Relaxed structures: amorphous SiO2/HfO2 with an oxide layer of 75% Bi and 25% B

Each slab has the added oxide between SiO2 below and HfO2 above. Learned potentials melted, quenched and relaxed it. DFT then relaxed only its middle, for up to 12 steps.

A slab (B2Bi6Hf24O108Si24), relaxed in r2SCAN:
164
Lattice="10.5 0 0 0 10.5 0 0 0 29" pbc="T T F"
O 3.771 7.743 5.085
O 9.585 5.311 5.188
O 9.465 2.635 5.311
O 9.933 0.17 5.363
O 1.26 6.575 5.362
O 5.697 9.625 5.365
O 1.648 9.165 5.462
O 7.476 1.032 5.726
O 9.752 8.157 5.741
Si 2.315 7.725 5.781
Si 10.224 6.617 5.926
O 6.062 6.858 5.856
Si 5.131 8.196 5.872
Si 9.016 1.282 6.079
O 4.958 1.707 6.062
Si 9.757 3.975 6.116
Si 0.182 9.459 6.078
Si 6.038 0.501 6.188
O 5.662 4.224 6.43
O 0.708 3.971 6.833
Si 4.71 3.021 7
O 3.136 3.356 7.028
Si 5.891 5.716 7.03
O 8.655 4.036 7.305
O 2.402 7.455 7.391
O 4.741 8.423 7.442
O 9.818 6.382 7.498
O 6.136 0.165 7.748
O 9.345 1.273 7.7
O 0.458 9.829 7.654
Si 1.774 3.389 7.898
O 4.539 5.926 7.921
O 7.151 5.95 8.019
Si 8.667 5.42 8.139
Si 3.788 7.325 8.198
O 1.317 1.88 8.329
Si 0.189 0.711 8.488
O 5.104 2.772 8.544
Si 5.734 1.256 8.974
O 1.808 4.39 9.151
O 8.916 5.43 9.73
O 3.49 7.377 9.777
O 4.504 0.74 9.916
O 6.999 1.601 9.943
O 0.241 0.266 10.05
B 1.95 3.819 10.425
O 2.911 2.86 10.529
Bi 0.332 6.225 11.046
O 6.766 6.623 11.048
O 2.277 9.206 11.037
Si 3.97 1.793 11.065
O 7.306 4.031 11.098
Si 7.93 5.503 11.116
Si 6.853 2.511 11.309
Si 3.236 7.912 11.291
Si 0.799 9.843 11.307
O 1.121 4.238 11.372
O 5.27 2.547 11.671
O 10.225 8.695 11.669
O 4.657 8.039 12.014
O 3.316 0.951 12.24
O 9.102 5.873 12.16
O 2.311 6.89 12.221
Si 6.196 7.496 12.348
O 7.711 1.851 12.5
O 7.017 8.881 12.451
O 0.885 0.3 12.642
Bi 8.764 9.804 13.127
Si 2.156 1.032 13.391
O 9.746 3.207 13.412
O 6.339 6.514 13.602
O 1.802 2.58 13.659
O 1.07 5.2 13.727
Si 8.299 2.611 13.904
Si 2.173 6.4 13.896
Si 0.645 3.664 14.058
Bi 5.064 0.072 14.286
O 7.304 3.737 14.37
O 3.595 5.969 14.371
O 2.831 0.267 14.634
O 1.43 7.615 14.65
O 8.515 1.283 14.838
O 8.843 8.565 14.817
Bi 5.534 5.052 14.902
O 5.759 8.888 15.224
O 0.471 3.511 15.656
O 5.341 1.27 15.877
Hf 0.084 8.123 16.022
Hf 7.296 8.167 16.168
O 0.087 10.03 16.389
O 6.203 6.377 16.463
O 9.097 6.887 16.643
B 1.087 3.997 16.79
O 1.555 5.273 16.889
Bi 9.044 1.032 17.004
O 7.443 10.064 17.144
Bi 2.394 0.728 17.4
O 4.086 9.915 17.685
Hf 5.664 0.883 17.796
O 1.204 3.084 17.812
O 7.225 2.142 18.011
O 0.713 7.872 17.969
O 3.97 1.97 18.176
O 7.316 7.758 18.22
O 3.836 7.364 18.257
O 9.186 4.159 18.369
O 4.654 4.698 18.404
Hf 8.984 6.165 18.54
Hf 5.634 6.358 18.462
Hf 2.087 6.31 18.587
O 7.222 5.364 19.313
O 9.271 10.117 19.279
O 2.03 10.159 19.268
O 0.239 5.722 19.396
Hf 3.95 8.969 19.53
O 5.815 10.172 19.528
Hf 7.598 3.37 19.558
Hf 3.846 3.349 19.659
Hf 0.487 3.686 19.657
Hf 0.424 9.017 19.684
Hf 7.544 9.129 19.676
O 2.405 4.809 19.785
O 5.605 7.665 20.131
O 9.154 7.67 20.111
O 2.091 2.369 20.189
O 9.3 2.491 20.203
O 5.725 2.608 20.162
O 2.183 7.763 20.17
O 0.45 3.649 21.788
O 3.956 3.648 21.782
O 7.454 3.65 21.785
O 0.455 8.9 21.798
O 3.957 8.901 21.798
O 7.458 8.903 21.8
O 0.454 1.122 21.986
O 3.955 1.121 21.985
O 7.455 1.122 21.993
O 0.456 6.374 21.986
O 3.956 6.375 21.981
O 7.455 6.377 21.987
Hf 2.205 2.238 22.268
Hf 5.704 2.237 22.27
Hf 9.204 2.24 22.274
Hf 2.206 7.491 22.279
Hf 5.705 7.492 22.278
Hf 9.206 7.492 22.28
Hf 0.454 4.903 23.372
Hf 3.955 4.901 23.367
Hf 7.453 4.901 23.37
Hf 0.454 10.156 23.381
Hf 3.954 10.156 23.382
Hf 7.455 10.154 23.385
O 2.206 3.61 23.738
O 5.703 3.607 23.739
O 9.201 3.609 23.745
O 2.204 0.805 23.803
O 5.701 0.803 23.806
O 9.206 0.805 23.807
O 2.206 6.05 23.8
O 5.702 6.049 23.799
O 9.204 6.05 23.8
O 2.205 8.862 23.752
O 5.706 8.86 23.754
O 9.207 8.862 23.756

A slab (B2Bi6Hf24O108Si24), relaxed in r2SCAN:
164
Lattice="10.5 0 0 0 10.5 0 0 0 29" pbc="T T F"
O 0.125 0.099 5.003
O 0.422 7.996 5.06
O 2.744 9.601 5.21
O 8.546 9.056 5.306
O 8.246 1.367 5.427
Si 1.164 9.407 5.468
O 7.656 3.997 5.612
O 8.871 6.288 5.57
Si 9.131 0.048 5.71
Si 9.46 7.758 5.79
O 6.388 6.367 6.147
O 4.395 0.877 6.16
O 4.925 8.612 6.224
Si 7.702 5.45 6.346
Si 7.792 2.586 6.417
Si 3.871 9.848 6.394
O 3.899 6.18 6.867
Si 5.206 7.167 6.907
O 3.931 3.467 6.971
O 6.352 2.299 7.071
O 1.158 9.436 7.08
Si 4.771 2.083 7.203
O 9.299 10.493 7.339
O 9.624 7.905 7.426
O 8.867 2.793 7.628
Si 3.706 4.853 7.803
Si 10.282 9.322 7.886
O 7.91 5.144 7.951
O 3.472 9.816 7.982
O 10.165 4.827 8.52
O 2.251 5.004 8.502
O 5.641 7.363 8.473
O 4.45 1.598 8.716
Si 8.786 3.986 8.739
O 4.917 4.968 8.968
Si 3.622 0.267 9.28
Si 0.97 4.804 9.406
O 0.069 9.285 9.443
Si 5.603 6.311 9.713
O 2.096 0.45 9.93
O 0.961 3.273 10.008
O 8.778 3.402 10.241
O 10.091 1.134 10.39
Si 0.63 10.399 10.439
O 7.033 6.385 10.515
O 4.452 10.162 10.525
O 0.816 5.87 10.597
Si 10.134 2.673 10.799
O 4.514 6.698 10.836
O 9.02 7.915 11.823
O 0.47 9.768 11.922
B 4.117 9.978 11.863
Bi 2.528 2.602 12.021
O 2.722 4.703 12.004
Si 1.546 5.844 12.044
Si 7.833 6.744 11.951
O 2.382 7.251 12.198
O 0.146 2.896 12.332
Si 4.035 7.211 12.271
O 8.458 5.316 12.368
O 4.456 8.774 12.466
O 3.448 0.35 12.632
Si 9.603 9.168 12.688
O 8.46 10.326 12.865
O 8.056 2.513 13.119
O 6.847 7.339 13.069
O 0.622 5.595 13.324
O 4.393 6.429 13.642
Bi 9.385 4.147 13.758
Si 8.097 1.093 13.856
O 2.899 2.914 14.016
O 10.219 8.831 14.166
Bi 2.412 9.292 14.292
O 6.651 0.76 14.605
Bi 2.968 5.239 14.819
O 1.852 0.68 14.944
O 9.225 1.145 15.034
Bi 6.253 7.641 15.112
Si 2.831 1.902 15.309
O 4.766 4.478 15.537
O 4.367 1.45 15.611
O 4.123 8.337 15.632
Si 5.937 1.38 15.917
Bi 9.797 9.912 16.015
O 6.723 2.876 16.18
O 7.075 5.675 16.232
O 7.756 9.202 16.242
O 2.179 2.799 16.447
Si 6.07 4.401 16.389
O 2.067 8.981 16.482
O 2.665 6.572 16.587
B 3.152 7.973 16.655
O 6.175 0.775 17.42
O 5.939 4.358 18.028
O 0.764 0.758 18.137
O 6.144 7.721 18.095
O 3.547 8.126 18.09
O 8.55 0.776 18.209
O 0.76 4.349 18.168
O 3.277 0.816 18.278
O 8.462 4.212 18.257
O 8.656 7.695 18.265
Hf 7.367 9.415 18.295
Hf 7.382 2.467 18.44
Hf 1.981 2.56 18.446
O 3.276 4.287 18.352
O 0.955 7.759 18.409
Hf 1.956 5.951 18.532
Hf 7.343 6.072 18.513
Hf 1.979 9.605 18.532
O 5.81 9.681 19.649
Hf 9.926 0.769 19.748
O 5.801 2.441 19.676
Hf 4.639 4.293 19.741
Hf 9.912 4.276 19.735
Hf 4.745 7.832 19.675
Hf 4.561 0.787 19.759
Hf 9.989 7.766 19.798
O 0.52 2.534 19.943
O 5.832 6.022 19.917
O 0.553 9.581 20.043
O 0.54 5.968 20.078
O 3.309 6.149 20.11
O 8.506 9.509 20.117
O 3.289 2.546 20.207
O 8.482 2.489 20.175
O 8.521 6.001 20.194
O 3.296 9.517 20.204
O 4.411 0.783 21.85
O 9.664 0.785 21.861
O 4.411 4.29 21.855
O 9.663 4.287 21.863
O 4.411 7.783 21.852
O 9.664 7.782 21.862
O 1.884 0.783 22.048
O 1.882 4.287 22.042
O 1.881 7.781 22.048
O 7.136 0.785 22.051
O 7.137 4.285 22.052
O 7.135 7.785 22.054
Hf 3.001 2.536 22.33
Hf 8.254 2.534 22.342
Hf 3.002 6.035 22.334
Hf 8.253 6.037 22.346
Hf 2.999 9.533 22.332
Hf 8.251 9.535 22.344
Hf 0.419 0.783 23.443
Hf 5.662 0.783 23.436
Hf 0.419 4.284 23.443
Hf 5.665 4.285 23.439
Hf 0.417 7.782 23.446
Hf 5.661 7.784 23.44
O 4.369 2.536 23.804
O 9.623 2.535 23.817
O 4.367 6.043 23.813
O 9.621 6.04 23.822
O 4.368 9.536 23.805
O 9.624 9.536 23.815
O 1.566 2.537 23.859
O 6.81 2.534 23.863
O 1.565 6.03 23.866
O 6.809 6.033 23.867
O 1.567 9.531 23.865
O 6.81 9.535 23.868

A slab (B2Bi6Hf24O108Si24), relaxed in r2SCAN:
164
Lattice="10.5 0 0 0 10.5 0 0 0 29" pbc="T T F"
O 7.008 1.477 5.074
O 7.602 4.289 5.107
O 7.91 9.407 5.16
O 3.692 1.853 5.274
O 8.846 6.849 5.332
O 3.615 4.779 5.375
O 2.352 7.379 5.45
O 5.194 10.15 5.478
O 0.074 8.82 5.683
Si 6.789 10.482 5.719
Si 7.038 2.917 5.844
O 2.514 9.981 5.776
Si 9.007 8.393 5.885
Si 3.836 0.393 6.028
Si 3.943 3.288 6.029
Si 7.943 5.652 5.98
Si 2.973 6.073 6.197
Si 1.629 8.667 6.171
O 6.534 6.389 6.292
O 5.534 3.272 6.385
O 1.665 5.462 6.948
O 8.116 2.613 7.01
O 4.109 6.675 7.203
O 2.869 3.189 7.259
O 8.678 5.124 7.344
O 6.96 10.434 7.339
O 8.649 8.45 7.484
O 3.984 0.674 7.634
O 0.127 3.354 7.562
Si 5.672 6.67 7.623
Si 1.584 4.051 7.727
O 1.655 8.47 7.797
Si 9.042 3.619 7.858
O 6.181 8.06 8.319
Si 7.398 9.168 8.259
O 5.913 5.393 8.591
Si 4.013 0.475 9.214
O 8.227 3.816 9.3
Si 1.796 8.91 9.35
O 1.716 4.148 9.394
Si 7.198 5.106 9.582
O 2.6 10.287 9.553
O 8.005 6.527 9.665
O 7.713 9.631 9.743
O 4.132 1.936 9.881
O 5.214 10.138 9.86
O 0.363 9.195 10.059
O 2.552 7.724 10.159
B 8.836 6.679 10.731
Si 6.446 9.629 10.78
Si 1.778 4.122 11.031
O 6.553 4.939 11.074
O 9.457 5.564 11.198
O 9.027 7.885 11.323
O 6.086 8.169 11.359
Si 4.195 2.188 11.47
Si 10.344 8.799 11.544
O 2.062 5.604 11.579
O 2.965 3.214 11.708
Si 2.329 7.184 11.684
O 0.403 3.575 11.761
O 5.656 2.692 11.925
O 6.947 0.085 11.981
O 4.001 0.796 12.294
Si 6.675 3.872 12.285
Si 9.626 4.432 12.343
O 1.01 7.942 12.275
O 8.255 3.501 12.426
O 9.872 9.983 12.535
O 3.492 7.522 12.726
Bi 5.543 7.438 13.209
Hf 8.104 9.941 13.425
O 6.068 4.565 13.643
Si 4.339 0.176 13.766
O 9.858 5.14 13.764
O 7.964 8.073 14.03
O 5.425 9.477 13.955
O 2.891 10.277 14.354
Bi 1.318 1.379 14.744
O 4.957 1.399 14.672
O 8.345 0.719 14.879
Bi 8.952 6.492 15.138
Si 6.224 4.438 15.289
B 4.291 2.371 15.372
O 0.249 7.437 15.422
O 2.963 2.48 15.538
O 7.685 3.766 15.456
Bi 2.057 8.453 15.55
O 5.156 3.334 15.947
O 5.966 5.903 15.901
O 0.037 2.618 16.098
O 0.976 10.262 16.144
Hf 8.542 2.136 16.17
Bi 5.969 9.788 17.437
O 7.15 1.72 17.567
O 7.216 7.909 17.617
O 1.913 8.408 17.727
O 4.586 8.13 17.828
O 9.542 1.096 17.887
O 9.465 4.429 17.872
O 4.578 1.19 17.983
O 6.887 4.578 17.982
O 4.421 4.76 18.025
Hf 5.849 6.375 18.042
Hf 0.319 2.896 18.142
Bi 0.481 6.406 18.127
O 9.832 8.335 18.105
Hf 5.603 2.998 18.284
Hf 0.537 10.015 18.296
O 1.649 1.397 18.43
O 1.669 4.231 18.539
O 7.148 9.959 19.244
Hf 3.236 8.238 19.421
Hf 8.32 8.171 19.404
Hf 3.288 0.986 19.522
Hf 8.241 1.188 19.491
Hf 8.248 4.637 19.482
Hf 3.21 4.889 19.559
O 7.178 6.436 19.647
O 2.014 6.583 19.628
O 1.95 9.838 19.748
O 7.018 2.861 19.828
O 9.7 2.846 19.922
O 4.188 2.933 19.911
O 9.671 6.357 19.887
O 4.527 6.513 19.917
O 4.464 9.878 19.974
O 9.645 10.039 19.965
O 3.28 1.185 21.614
O 8.53 1.168 21.614
O 3.281 4.679 21.607
O 8.53 4.669 21.608
O 3.28 8.187 21.611
O 8.53 8.171 21.612
O 0.559 1.178 21.81
O 5.81 1.176 21.807
O 0.559 4.676 21.809
O 5.809 4.676 21.803
O 0.557 8.181 21.811
O 5.809 8.179 21.805
Hf 4.694 2.927 22.093
Hf 9.945 2.925 22.095
Hf 4.697 6.428 22.089
Hf 9.947 6.425 22.094
Hf 4.693 9.928 22.096
Hf 9.943 9.928 22.098
Hf 2.03 1.181 23.201
Hf 7.279 1.171 23.198
Hf 2.035 4.678 23.196
Hf 7.282 4.671 23.193
Hf 2.032 8.181 23.198
Hf 7.28 8.172 23.196
O 0.884 2.93 23.626
O 3.328 2.934 23.569
O 6.133 2.924 23.62
O 8.574 2.92 23.566
O 0.89 6.43 23.62
O 3.331 6.431 23.562
O 6.137 6.425 23.617
O 8.579 6.415 23.567
O 0.883 9.933 23.627
O 3.325 9.932 23.571
O 6.132 9.924 23.624
O 8.574 9.916 23.572

A slab (B2Bi6Hf24O108Si24), relaxed in r2SCAN:
164
Lattice="10.5 0 0 0 10.5 0 0 0 30" pbc="T T F"
O 0.666 5.363 5.447
O 9.705 2.914 5.529
O 2.442 7.147 5.817
O 4.953 0.424 5.888
O 10.183 0.298 5.956
O 7.594 1.298 5.967
O 0.193 8.203 6.053
O 2.316 9.972 6.054
Si 9.18 1.547 6.306
Si 10.303 4.247 6.263
O 4.221 5.457 6.295
Si 0.956 6.766 6.27
O 5.508 2.968 6.423
O 4.506 8.368 6.516
Si 0.749 9.684 6.519
Si 6.073 1.426 6.57
O 6.653 5.391 6.561
Si 3.874 9.891 6.59
O 9.153 5.271 6.721
Si 3.725 6.947 6.753
Si 5.353 4.503 6.94
O 0.578 3.699 7.584
Si 7.882 5.614 7.566
O 9.308 1.839 7.904
O 0.909 6.389 7.87
O 6.154 0.969 8.135
O 7.91 7.113 8.216
O 0.769 9.697 8.152
O 3.804 10.355 8.155
O 3.369 6.848 8.349
O 5.13 4.514 8.561
Si 10.492 2.656 8.679
O 7.689 4.542 8.787
Si 4.909 0.551 9.104
O 1.204 1.643 9.057
Si 2.011 6.292 9.055
Si 0.921 0.109 9.459
Si 6.321 4.747 9.66
O 4.348 1.9 9.787
O 2.383 4.879 9.802
Si 7.793 7.233 9.872
O 9.92 3.433 9.952
O 5.274 9.997 10.232
O 10.016 0.223 10.308
O 6.532 6.232 10.29
O 1.318 7.079 10.299
O 9.223 6.713 10.48
O 7.541 8.658 10.514
O 2.012 10.016 10.496
O 6.029 3.701 10.868
Si 4.805 2.605 11.152
Si 0.04 7.121 11.298
Si 2.481 4.581 11.424
Si 10.001 3.616 11.557
O 3.521 3.36 11.741
Si 9.896 0.528 11.887
O 1.02 4.031 11.903
O 0.182 8.625 11.863
Bi 6.335 9.651 11.919
Si 1.58 9.49 11.978
O 5.561 1.622 12.202
O 9.778 2.115 12.199
O 8.694 4.311 12.189
O 2.989 5.839 12.264
O 8.489 10.492 12.504
O 0.791 0.233 12.728
O 0.075 6.298 12.692
O 2.833 8.857 12.702
Bi 7.473 2.634 12.991
Bi 3.516 7.234 13.812
Si 0.233 6.457 14.297
O 5.014 9.06 14.501
O 1.649 7.082 14.743
O 6.986 0.377 14.805
Bi 8.922 9.898 14.818
O 6.779 3.369 14.856
O 9.541 7.443 14.878
O 0.057 4.973 14.997
Si 6.019 9.725 15.522
O 7.005 5.869 15.728
O 7.365 8.691 15.792
Si 7.047 4.311 16.111
O 0.038 1.826 16.416
Bi 4.027 2.699 16.596
Hf 0.146 3.852 16.579
Bi 8.39 7.062 16.7
O 8.515 4.057 16.908
O 2.213 3.817 17.016
O 5.385 10.194 16.953
O 9.312 10.337 16.967
O 5.671 4.029 17.056
B 10.222 0.829 17.284
O 0.159 5.369 18.068
O 0.145 0.658 18.599
O 4.403 7.93 18.633
O 4.092 2.628 18.655
O 10.331 8.297 18.683
O 0.142 3.172 18.811
O 7.221 5.648 18.806
O 7.32 8.374 18.751
O 7.269 0.363 18.874
Hf 5.505 9.618 18.915
Hf 1.897 4.532 19.039
O 3.768 5.273 18.951
O 7.271 3.126 19.06
Hf 8.896 4.412 19.124
Hf 8.967 9.767 19.084
Hf 5.593 4.41 19.215
O 3.464 10.332 19.343
O 1.829 6.159 20.23
Hf 3.866 7.016 20.213
B 2.445 9.974 20.178
Hf 7.222 7.119 20.342
Hf 0.147 7.291 20.278
Hf 3.795 1.701 20.429
Hf 7.243 1.681 20.399
Hf 0.209 1.859 20.35
O 9.127 5.992 20.388
O 5.476 0.639 20.52
O 9.081 0.68 20.62
O 2.054 3.226 20.65
O 5.552 5.909 20.642
O 1.881 0.613 20.745
O 2.151 8.713 20.657
O 5.396 3.173 20.842
O 9.093 3.248 20.834
O 5.579 8.466 20.817
O 8.95 8.536 20.843
O 0.262 2.111 22.481
O 3.765 2.108 22.477
O 7.263 2.112 22.476
O 0.271 7.361 22.463
O 3.765 7.36 22.474
O 7.264 7.362 22.467
O 0.27 4.636 22.666
O 3.768 4.636 22.666
O 7.268 4.639 22.664
O 0.268 9.891 22.66
O 3.769 9.887 22.673
O 7.266 9.889 22.667
Hf 9.017 8.777 22.946
Hf 2.018 3.521 22.96
Hf 5.518 3.522 22.956
Hf 9.016 3.524 22.961
Hf 2.017 8.773 22.952
Hf 5.518 8.774 22.957
Hf 0.27 6.113 24.049
Hf 0.267 0.856 24.061
Hf 3.768 0.859 24.062
Hf 7.267 0.861 24.06
Hf 3.769 6.107 24.057
Hf 7.269 6.112 24.052
O 2.017 2.153 24.436
O 5.515 2.153 24.431
O 9.011 2.156 24.438
O 2.012 7.405 24.427
O 5.521 7.402 24.429
O 9.019 7.407 24.417
O 2.02 4.962 24.482
O 5.519 4.961 24.48
O 9.019 4.967 24.48
O 2.014 10.21 24.481
O 5.52 10.211 24.488
O 9.02 10.213 24.477

A slab (B2Bi6Hf24O108Si24), relaxed in r2SCAN:
164
Lattice="10.5 0 0 0 10.5 0 0 0 30" pbc="T T F"
O 9.567 7.525 5.397
O 6.724 8.22 5.376
O 1.742 6.793 5.853
O 4.538 7.1 5.897
Si 8.147 7.855 6.165
Si 5.357 8.448 6.314
Si 0.199 6.823 6.376
O 7.968 3.675 6.546
O 10.166 5.298 6.625
Si 3.17 6.574 6.625
O 4.016 9.436 6.656
O 6.979 1.038 6.838
O 5.403 3.307 6.826
O 3.407 5.007 6.877
O 8.493 9.266 6.947
O 7.877 6.436 7.01
Si 6.842 2.643 7.174
Si 8.683 5.002 7.231
O 6.141 8.973 7.671
Si 7.304 10.127 7.659
Si 4.506 4.257 7.793
O 0.11 7.643 7.777
O 3.148 7.397 8.03
Si 3.329 9.028 8.105
O 1.824 9.548 8.354
O 5.345 5.358 8.706
O 6.963 2.756 8.784
O 3.683 3.305 8.804
O 8.854 4.557 8.805
Si 0.592 8.653 8.941
O 7.638 0.006 9.185
O 9.391 1.949 9.431
O 4.172 9.455 9.421
O 10.077 9.801 9.425
Si 8.325 3.216 9.612
Si 9.042 0.418 9.877
O 1.155 7.702 10.118
Si 5.226 5.859 10.24
Si 3.403 3.523 10.376
O 1.829 3.931 10.596
O 6.776 6.111 10.603
O 4.379 7.173 10.624
O 9.512 6.443 10.852
Si 4.295 8.768 10.883
O 4.412 4.665 10.981
O 8.045 3.47 11.2
O 3.698 2.24 11.323
Si 0.413 7.086 11.397
O 8.972 0.301 11.457
Si 8.036 6.522 11.497
O 5.622 9.234 11.654
O 3.064 9.176 11.884
O 7.895 8.043 12.002
Si 1.215 4.317 12.057
O 1.283 5.944 12.16
O 10.236 3.879 12.448
O 0.146 8.333 12.363
Si 8.653 3.664 12.795
O 8.028 5.46 12.758
Si 6.707 8.849 12.786
Si 3.379 2.364 12.915
Si 8.649 0.487 13.005
O 2.204 3.536 13.101
O 2.759 0.936 13.342
O 8.58 2.053 13.306
Si 2.994 9.83 13.372
O 7.257 10.255 13.357
O 4.537 2.877 13.895
Si 0.139 8.867 13.875
O 9.783 10.254 13.928
O 6.348 7.805 13.964
O 1.68 9.334 14.232
O 4.268 9.495 14.264
O 8.38 4.03 14.497
O 10.218 7.659 14.846
Bi 7.577 6.068 14.857
Bi 3.842 4.487 15.121
O 5.571 5.586 15.066
O 2.872 7.008 15.686
Bi 4.755 8.111 15.764
Bi 8.697 2.66 16.204
Bi 1.966 0.261 16.588
Bi 0.989 7.119 16.554
O 5.812 1.502 16.675
O 10.315 3.828 16.832
O 4.362 3.492 16.934
O 6.881 3.642 17.013
O 0.546 9.269 16.954
O 3.586 9.555 17.031
O 6.725 9.792 17.037
B 5.639 2.817 17.24
B 5.951 0.347 17.372
O 5.386 0.21 18.685
O 8.84 2.71 18.692
O 1.968 2.773 18.67
O 5.516 2.751 18.737
O 1.96 5.283 18.664
O 8.964 8.011 18.674
O 8.968 0.009 18.838
O 1.902 0.115 18.771
O 8.896 5.253 18.797
O 1.942 8.013 18.764
O 5.399 8.12 18.784
Hf 0.176 3.945 18.853
O 5.436 5.266 18.867
Hf 3.658 3.995 19.02
Hf 7.284 9.183 19.011
Hf 7.227 4.034 19.14
Hf 0.126 9.222 19.109
Hf 3.672 9.17 19.137
Hf 8.925 1.393 20.293
Hf 1.917 1.476 20.305
Hf 1.916 6.567 20.288
Hf 8.956 6.611 20.283
Hf 5.435 6.656 20.3
Hf 5.456 1.418 20.357
O 0.161 2.526 20.414
O 3.713 2.545 20.492
O 7.211 7.739 20.479
O 0.178 7.762 20.535
O 7.18 2.543 20.597
O 3.658 7.724 20.578
O 0.227 0.003 20.747
O 0.212 5.22 20.674
O 3.619 5.205 20.72
O 3.716 10.493 20.715
O 7.122 10.468 20.681
O 7.198 5.261 20.785
O 1.928 1.121 22.421
O 5.44 1.122 22.418
O 8.933 1.128 22.418
O 1.937 6.37 22.413
O 5.431 6.373 22.415
O 8.932 6.376 22.413
O 1.934 3.841 22.609
O 5.433 3.843 22.605
O 8.933 3.848 22.613
O 1.931 9.093 22.61
O 5.432 9.095 22.614
O 8.932 9.098 22.609
Hf 0.184 4.96 22.896
Hf 3.683 4.959 22.896
Hf 7.182 4.962 22.895
Hf 0.182 10.213 22.902
Hf 3.682 10.207 22.901
Hf 7.182 10.214 22.903
Hf 1.932 2.374 24.004
Hf 5.434 2.376 24
Hf 8.932 2.375 24.004
Hf 1.931 7.621 23.999
Hf 5.431 7.622 24.002
Hf 8.931 7.626 23.997
O 0.18 1.08 24.379
O 3.685 1.079 24.37
O 7.186 1.081 24.378
O 0.184 3.523 24.427
O 3.683 3.521 24.426
O 7.18 3.524 24.425
O 0.184 6.329 24.367
O 3.683 6.327 24.371
O 7.181 6.33 24.37
O 0.18 8.771 24.426
O 3.679 8.769 24.429
O 7.182 8.771 24.428

A slab (B2Bi6Hf24O108Si24), relaxed in r2SCAN:
164
Lattice="10.5 0 0 0 10.5 0 0 0 30" pbc="T T F"
O 8.241 4.316 5.468
O 5.349 4.508 5.601
O 0.232 5.026 5.588
O 10.277 2.437 5.99
O 2.716 5.594 6.002
O 0.695 7.567 6.058
Si 9.689 3.949 6.174
O 0.072 10.287 6.236
Si 6.854 4.629 6.283
O 8.18 1.117 6.43
Si 1.188 6.043 6.405
O 2.595 9.152 6.417
Si 3.985 4.705 6.527
O 5.634 1.477 6.65
Si 0.996 9.025 6.725
Si 9.772 1.103 6.788
O 3.477 3.138 6.765
O 6.851 6.189 6.793
O 5.046 8.304 7.229
Si 7.044 1.832 7.345
O 6.988 3.467 7.435
Si 4.295 1.884 7.462
Si 3.743 9.258 7.566
Si 5.669 6.847 7.732
O 3.729 0.395 7.78
O 9.613 4.097 7.801
O 4.532 5.652 7.777
O 0.929 5.877 8.016
O 0.747 9.041 8.335
O 9.845 1.242 8.44
O 7.288 1.22 8.841
O 4.702 2.615 8.847
Si 10.188 5.199 8.839
O 3.22 8.6 8.959
O 8.946 6.193 9.124
O 6.398 7.083 9.157
Si 1.724 8.672 9.568
Si 8.754 1.397 9.672
Si 7.811 6.983 9.979
O 0.345 4.914 10.319
O 1.476 7.292 10.322
Si 4.305 2.636 10.399
O 8.081 8.534 10.357
O 1.654 9.928 10.532
O 8.243 2.613 10.691
O 3.835 4.145 10.667
O 9.442 0.464 10.79
O 3.183 1.55 10.833
O 5.63 2.272 11.182
Bi 6.364 9.502 11.176
Si 1.035 6.068 11.28
O 7.422 6.151 11.329
Si 2.313 0.421 11.592
Si 7.103 2.184 11.811
O 4.827 6.354 11.857
Si 3.841 5.073 11.988
O 2.294 5.504 12.134
O 7.205 0.606 12.227
Si 9.982 0.404 12.345
O 1.028 1.063 12.333
O 0.034 6.709 12.364
Si 6.338 6.619 12.457
O 10.019 9.31 12.591
O 3.229 10.044 12.606
O 6.502 8.188 12.799
O 7.03 3.203 13.068
O 4.452 4.163 13.201
Si 0.153 8.029 13.323
O 9.387 1.197 13.6
O 1.724 8.398 13.603
B 2.902 9.107 13.584
O 6.523 5.688 13.778
Si 5.957 4.157 13.868
O 3.901 8.848 14.473
O 9.787 7.654 14.617
Bi 0.546 2.044 14.923
O 2.225 0.805 15.178
O 5.872 3.58 15.355
O 3.658 6.4 15.49
Bi 6.676 1.437 15.667
Si 3.869 7.95 15.851
Bi 8.341 8.03 16.037
O 1.017 4.017 16.282
O 8.176 10.216 16.307
O 10.32 0.973 16.67
O 5.255 8.253 16.668
O 2.652 8.675 16.731
O 4.947 0.914 16.761
O 8.61 5.027 16.847
Hf 2.965 0.373 16.935
Bi 3.021 4.906 16.867
O 10.035 8.985 16.945
B 9.426 10.378 17.045
O 1.483 6.284 17.311
O 7.074 2.36 17.544
Bi 6.619 4.541 17.554
Hf 10.38 4.862 17.679
O 2.269 1.987 17.903
Hf 1.019 8.078 18.037
O 9.299 0.105 18.491
O 4.109 6.551 18.512
O 1.526 10.08 18.494
O 9.943 6.713 18.633
O 9.965 3.14 18.689
Hf 5.367 8.215 18.709
O 4.126 10.086 18.669
Hf 0.493 1.368 18.822
O 4.704 3.023 18.75
Hf 5.614 1.228 18.895
O 7.016 7.159 18.96
O 6.647 9.827 19.123
O 2.057 4.638 19.392
O 7.446 4.606 19.515
O 1.862 8.028 19.897
Hf 3.222 3.04 20.068
Hf 8.552 6.539 20.084
O 7.179 1.596 20.163
Hf 8.562 3.123 20.215
Hf 3.065 6.292 20.153
Hf 2.856 9.991 20.21
Hf 8.281 10.247 20.177
O 1.864 1.351 20.364
O 4.399 1.211 20.621
O 9.702 1.307 20.638
O 4.365 8.287 20.595
O 9.189 8.414 20.613
O 9.619 4.857 20.731
O 4.245 4.762 20.752
O 3.162 3.07 22.297
O 8.411 3.063 22.297
O 3.16 6.565 22.296
O 8.41 6.567 22.296
O 3.16 10.063 22.295
O 8.41 10.066 22.297
O 0.441 3.064 22.493
O 5.689 3.065 22.494
O 0.439 6.561 22.493
O 5.689 6.566 22.492
O 0.437 10.063 22.493
O 5.69 10.066 22.493
Hf 4.578 1.314 22.777
Hf 9.826 1.315 22.779
Hf 4.575 4.816 22.78
Hf 9.826 4.812 22.78
Hf 4.575 8.316 22.779
Hf 9.825 8.312 22.779
Hf 1.913 3.064 23.883
Hf 7.163 3.064 23.883
Hf 1.913 6.562 23.883
Hf 7.162 6.565 23.882
Hf 1.912 10.063 23.88
Hf 7.164 10.065 23.884
O 3.21 1.316 24.248
O 0.768 1.315 24.306
O 6.018 1.314 24.308
O 8.46 1.318 24.255
O 0.766 4.813 24.309
O 3.209 4.818 24.255
O 6.016 4.816 24.307
O 8.457 4.816 24.251
O 0.769 8.313 24.303
O 3.21 8.314 24.253
O 6.019 8.317 24.306
O 8.461 8.315 24.255
